Relaxed structures: I4/mmm BaO2(001) on F-43m SiC(100)

5 cells of BaO2(001) on 8 of SiC(100), with [2-10] along [001]; the film is strained by +2.7% and +2.7% in the plane and −0.9% along its normal. The learned potential PET-MAD placed the film on the substrate, for up to three pairs of terminations. DFT then relaxed up to 6 Å on each side of the interface, with the rest of the substrate held and the rest of the film rigid, and the same atoms of each slab alone.

The interface (30 Ba, 72 C, 60 O and 72 Si atoms), relaxed in r2SCAN+rVV10:
234
Lattice="6.1523 6.1523 0 -6.1523 6.1523 0 0 0 56" pbc="T T F"
Si 1.528 1.548 7.41
Si -1.548 4.625 7.41
Si 4.604 4.625 7.41
Si 1.528 7.701 7.41
C -1.538 3.746 9.049
C -4.614 6.822 9.049
C 1.538 6.822 9.049
C -1.538 9.898 9.049
C 1.538 2.413 9.053
C -1.538 5.489 9.053
C 4.614 5.489 9.053
C 1.538 8.565 9.053
Si 0 0.004 9.99
Si -3.076 3.081 9.99
Si -0.002 3.078 9.99
Si 3.076 3.081 9.99
Si -3.078 6.155 9.99
Si 0 6.157 9.99
Si 3.075 6.155 9.99
Si -0.002 9.231 9.99
C -0.082 1.541 11.095
C -3.158 4.617 11.095
C 0.082 4.617 11.094
C 2.994 4.617 11.095
C -2.994 7.693 11.094
C -0.082 7.693 11.095
C 3.158 7.693 11.094
C 0.082 10.769 11.094
Si -1.538 1.54 12.227
Si 1.538 1.54 12.156
Si -4.615 4.616 12.227
Si -1.539 4.617 12.156
Si 1.538 4.616 12.227
Si 4.614 4.617 12.156
Si -1.538 7.692 12.227
Si 1.538 7.693 12.156
C -1.538 3.093 13.276
C 1.538 3.063 13.276
C -1.539 6.139 13.276
C 4.614 6.139 13.276
C -4.615 6.169 13.276
C 1.538 6.169 13.276
C -1.538 9.245 13.276
C 1.538 9.216 13.276
Si 0 0 14.362
Si -3.076 3.076 14.362
Si 0 3.076 14.362
Si 3.076 3.076 14.362
Si -3.076 6.152 14.362
Si 0 6.152 14.362
Si 3.076 6.152 14.362
Si 0 9.229 14.362
C 0 1.538 15.45
C -3.076 4.614 15.45
C 0 4.614 15.45
C 3.076 4.614 15.45
C -3.076 7.69 15.45
C 0 7.69 15.45
C 3.076 7.69 15.45
C 0 10.767 15.45
Si -1.538 1.538 16.537
Si 1.538 1.538 16.537
Si -4.614 4.614 16.537
Si -1.538 4.614 16.537
Si 1.538 4.614 16.537
Si 4.614 4.614 16.537
Si -1.538 7.69 16.537
Si 1.538 7.69 16.537
C -1.538 3.076 17.625
C 1.538 3.076 17.625
C -4.614 6.152 17.625
C -1.538 6.152 17.625
C 1.538 6.152 17.625
C 4.614 6.152 17.625
C -1.538 9.229 17.625
C 1.538 9.229 17.625
Si 0 0 18.712
Si -3.076 3.076 18.712
Si 0 3.076 18.712
Si 3.076 3.076 18.712
Si -3.076 6.152 18.712
Si 0 6.152 18.712
Si 3.076 6.152 18.712
Si 0 9.229 18.712
C 0 1.538 19.8
C -3.076 4.614 19.8
C 0 4.614 19.8
C 3.076 4.614 19.8
C -3.076 7.69 19.8
C 0 7.69 19.8
C 3.076 7.69 19.8
C 0 10.767 19.8
Si -1.538 1.538 20.887
Si 1.538 1.538 20.887
Si -4.614 4.614 20.887
Si -1.538 4.614 20.887
Si 1.538 4.614 20.887
Si 4.614 4.614 20.887
Si -1.538 7.69 20.887
Si 1.538 7.69 20.887
C -1.536 3.074 21.976
C 1.532 3.074 21.977
C -4.608 6.154 21.977
C -1.544 6.154 21.975
C 1.544 6.154 21.976
C 4.61 6.154 21.976
C -1.53 9.226 21.976
C 1.535 9.227 21.978
Si -3.075 9.225 23.048
Si 0 0.004 23.052
Si -0.004 3.072 23.078
Si -3.075 6.153 23.08
Si 0 6.15 23.051
Si 3.077 6.159 23.079
Si 0.002 9.226 23.08
Si 3.077 9.224 23.057
C 0.001 4.634 24.148
C 3.076 4.592 24.141
C -0.001 10.793 24.146
C 0 1.514 24.165
C -3.074 4.59 24.152
C -3.075 7.712 24.157
C 0 7.662 24.158
C 3.077 7.714 24.17
Si -1.536 1.541 25.295
Si -4.615 4.615 25.259
Si -1.534 4.611 25.266
Si 1.539 4.613 25.25
Si 4.611 4.616 25.252
Si -4.61 7.687 25.28
Si -1.539 7.687 25.278
Si 1.534 7.694 25.286
C -1.355 3.085 26.323
C 1.397 3.08 26.296
C -4.455 6.145 26.305
C -1.693 6.145 26.305
C 1.691 6.145 26.295
C 4.445 6.144 26.306
C -1.382 9.233 26.29
C 1.362 9.239 26.306
Si 3.06 5.944 27.441
Si -0.017 9.393 27.447
Si 0.037 3.22 27.457
Si -3.074 6.038 27.455
O 3.047 5.545 28.929
O 0.096 3.485 28.975
O -3.079 5.845 28.986
O -0.063 9.688 28.954
O 2.468 9.176 30.449
Ba 2.177 3.366 31.005
Ba -1.391 4.569 31.014
Ba -5.035 5.718 31.024
Ba -0.257 8.223 31.149
Ba 3.615 6.808 31.164
O -0.083 1.864 31.637
O 1.027 5.653 31.666
O -2.588 6.985 31.692
O -1.373 10.604 31.725
O 2.329 9.418 31.829
O 2.29 3.257 33.655
O -1.423 4.435 33.652
O -5.048 5.636 33.655
O 3.517 6.968 33.663
O -0.106 8.168 33.664
Ba -0.139 1.984 34.218
Ba -2.623 6.939 34.235
Ba 1.051 5.687 34.255
Ba -1.39 10.611 34.276
Ba 2.32 9.383 34.43
O 2.306 3.231 35.113
O -1.385 4.462 35.113
O -5.076 5.692 35.113
O 3.537 6.923 35.113
O -0.155 8.153 35.113
O -0.154 2.001 36.999
O 1.077 5.692 36.999
O -2.615 6.922 36.999
O 2.307 9.383 36.999
O -1.384 10.614 36.999
Ba 2.307 3.232 37.744
Ba -1.385 4.463 37.744
Ba -5.076 5.693 37.744
Ba 3.537 6.924 37.744
Ba -0.154 8.154 37.744
O -0.155 2.001 38.489
O 1.076 5.692 38.489
O -2.615 6.923 38.489
O 2.306 9.384 38.489
O -1.385 10.614 38.489
O 2.307 3.231 40.375
O -1.384 4.462 40.375
O -5.075 5.692 40.375
O 3.538 6.922 40.375
O -0.154 8.153 40.375
Ba -0.154 2.002 41.12
Ba 1.076 5.693 41.12
Ba -2.615 6.924 41.12
Ba 2.307 9.385 41.12
Ba -1.385 10.615 41.12
O 2.306 3.231 41.865
O -1.385 4.462 41.865
O -5.076 5.692 41.865
O 3.537 6.923 41.865
O -0.155 8.153 41.865
O -0.154 2.001 43.751
O 1.077 5.692 43.751
O -2.615 6.922 43.751
O 2.307 9.383 43.751
O -1.384 10.614 43.751
Ba 2.297 3.226 44.488
Ba -1.395 4.457 44.488
Ba -5.086 5.687 44.488
Ba 3.527 6.918 44.488
Ba -0.164 8.148 44.488
O -0.162 2.002 45.229
O 1.069 5.694 45.229
O -2.623 6.924 45.229
O 2.299 9.385 45.229
O -1.392 10.615 45.229
O 2.301 3.229 47.091
O -1.39 4.46 47.091
O -5.082 5.69 47.091
O 3.531 6.92 47.091
O -0.16 8.151 47.091
Ba -0.164 1.989 47.828
Ba 1.067 5.68 47.828
Ba -2.625 6.911 47.828
Ba 2.297 9.372 47.828
Ba -1.394 10.602 47.828
O 2.3 3.223 48.587
O -1.392 4.454 48.587
O -5.083 5.684 48.587
O 3.53 6.915 48.587
O -0.161 8.145 48.587

The strained slab of I4/mmm BaO2(001) alone (30 Ba and 60 O atoms), relaxed in r2SCAN+rVV10:
90
Lattice="6.1523 6.1523 0 -6.1523 6.1523 0 0 0 32" pbc="T T F"
O -0.146 1.975 6.836
O 1.084 5.666 6.836
O -2.608 6.897 6.836
O 2.314 9.358 6.836
O -1.378 10.589 6.836
Ba 2.315 3.203 7.608
Ba -1.376 4.434 7.608
Ba -5.068 5.665 7.608
Ba 3.545 6.895 7.608
Ba -0.146 8.125 7.608
O -0.149 1.977 8.325
O 1.082 5.669 8.325
O -2.61 6.899 8.325
O 2.313 9.36 8.325
O -1.378 10.59 8.325
O 2.312 3.21 10.205
O -1.378 4.441 10.205
O -5.07 5.671 10.205
O 3.543 6.901 10.205
O -0.148 8.132 10.205
Ba -0.145 1.977 10.941
Ba 1.085 5.668 10.941
Ba -2.607 6.899 10.941
Ba 2.315 9.359 10.941
Ba -1.376 10.59 10.941
O 2.318 3.209 11.681
O -1.373 4.439 11.681
O -5.065 5.67 11.681
O 3.548 6.9 11.681
O -0.143 8.131 11.681
O -0.142 1.978 13.567
O 1.088 5.67 13.567
O -2.603 6.9 13.567
O 2.319 9.361 13.567
O -1.372 10.591 13.567
Ba 2.318 3.21 14.312
Ba -1.373 4.44 14.312
Ba -5.065 5.671 14.312
Ba 3.549 6.901 14.312
Ba -0.143 8.132 14.312
O -0.143 1.978 15.057
O 1.087 5.67 15.057
O -2.604 6.9 15.057
O 2.318 9.361 15.057
O -1.373 10.592 15.057
O 2.319 3.208 16.943
O -1.372 4.439 16.943
O -5.064 5.67 16.943
O 3.549 6.9 16.943
O -0.142 8.13 16.943
Ba -0.143 1.979 17.688
Ba 1.088 5.671 17.688
Ba -2.604 6.901 17.688
Ba 2.318 9.362 17.688
Ba -1.373 10.593 17.688
O 2.318 3.209 18.433
O -1.373 4.439 18.433
O -5.065 5.67 18.433
O 3.548 6.9 18.433
O -0.143 8.131 18.433
O -0.142 1.978 20.319
O 1.088 5.67 20.319
O -2.603 6.9 20.319
O 2.319 9.361 20.319
O -1.372 10.591 20.319
Ba 2.308 3.204 21.056
Ba -1.383 4.434 21.056
Ba -5.075 5.665 21.056
Ba 3.539 6.895 21.056
Ba -0.153 8.126 21.056
O -0.15 1.98 21.797
O 1.08 5.671 21.797
O -2.611 6.902 21.797
O 2.311 9.363 21.797
O -1.381 10.593 21.797
O 2.312 3.207 23.659
O -1.379 4.437 23.659
O -5.07 5.668 23.659
O 3.543 6.898 23.659
O -0.149 8.128 23.659
Ba -0.152 1.966 24.396
Ba 1.078 5.658 24.396
Ba -2.613 6.888 24.396
Ba 2.309 9.349 24.396
Ba -1.383 10.58 24.396
O 2.311 3.201 25.154
O -1.38 4.431 25.154
O -5.072 5.662 25.154
O 3.542 6.892 25.154
O -0.15 8.123 25.154
